Relaxed surfaces of NaAg3Cu12O8 (R-3m)

Miller indices refer to the conventional cell with roughly a = 11.6 Å, c = 8.8 Å. A slab's termination, or an adsorbate's site, needn't be the most stable one. Unless it was free, the lattice is the bulk crystal's, which may come from another functional.

A (0001) slab (12 Ag, 48 Cu, 4 Na and 32 O atoms), relaxed in r2SCAN+U with the first 48 atoms held:
96
Lattice="11.6455 0 0 5.8228 10.0853 0 0 0 25.0359" pbc="T T F"
O 2.91 1.68 10.33
O 8.736 1.68 10.33
O 5.823 6.725 10.33
O 11.646 6.724 10.32
Cu 1.437 0.829 11.038
Cu 10.209 0.829 11.038
Cu 5.823 8.426 11.038
Cu 4.316 0.752 11.063
Cu 7.33 0.752 11.063
Cu 2.809 3.362 11.063
Na 5.823 3.362 11.063
Cu 8.837 3.362 11.063
Ag 11.646 3.362 11.063
Cu 10.209 5.894 11.088
Cu 13.082 5.894 11.088
Cu 4.316 5.972 11.063
Cu 7.33 5.972 11.063
Ag 8.734 8.404 11.063
Cu 11.646 8.383 11.088
Ag 14.557 8.404 11.063
O 0 0 11.807
O 8.736 5.044 11.796
O 14.555 5.044 11.796
O 11.646 10.083 11.796
O 5.823 3.362 13.229
O 11.646 3.364 13.24
O 8.736 8.403 13.24
O 14.555 8.403 13.24
Cu 11.646 5.065 13.948
Cu 10.209 7.553 13.948
Cu 13.082 7.553 13.948
Na 0 0 13.973
Cu 3.014 0 13.973
Ag 5.823 0 13.973
Cu 8.632 0 13.973
Cu 4.386 2.532 13.998
Cu 7.259 2.532 13.998
Cu 1.507 2.61 13.973
Cu 10.139 2.61 13.973
Ag 2.911 5.043 13.973
Cu 5.823 5.021 13.998
Ag 8.734 5.043 13.973
Cu 4.316 7.475 13.973
Cu 7.33 7.475 13.973
O 2.913 1.682 14.706
O 8.732 1.682 14.706
O 5.823 6.722 14.706
O 11.646 6.724 14.716
O 0 0 7.219
O 8.773 5.065 7.543
O 14.518 5.065 7.543
O 11.646 10.04 7.543
Cu 11.646 1.597 8.082
Ag 2.899 1.674 8.076
Ag 8.747 1.674 8.076
Ag 5.823 6.738 8.076
Na 11.646 6.724 8.089
Cu 7.206 9.287 8.082
Cu 16.085 9.287 8.082
Cu 5.823 1.655 8.185
Cu 4.345 4.215 8.185
Cu 7.3 4.215 8.185
Cu 10.1 4.074 8.29
Cu 13.191 4.074 8.29
Cu 8.578 6.71 8.29
Cu 14.713 6.71 8.29
Cu 10.123 9.387 8.29
Cu 13.168 9.387 8.29
O 5.823 3.362 8.846
O 11.646 3.257 8.876
O 8.643 8.457 8.876
O 14.648 8.457 8.876
O 0 0 16.189
O 5.823 0.105 16.16
O 3.002 4.99 16.16
O 8.643 4.99 16.16
Cu 10.123 4.06 16.746
Cu 13.168 4.06 16.746
Cu 8.578 6.737 16.746
Cu 14.713 6.737 16.746
Cu 10.1 9.373 16.746
Cu 13.191 9.373 16.746
Cu 11.646 1.706 16.851
Na 11.646 6.724 16.947
Cu 7.3 9.232 16.851
Cu 15.991 9.232 16.851
Ag 2.924 1.688 16.96
Ag 8.722 1.688 16.96
Cu 5.823 1.764 16.954
Cu 4.439 4.16 16.954
Cu 7.206 4.16 16.954
Ag 5.823 6.709 16.96
O 11.646 3.407 17.493
O 8.773 8.382 17.493
O 14.518 8.382 17.493
O 5.823 3.362 17.817
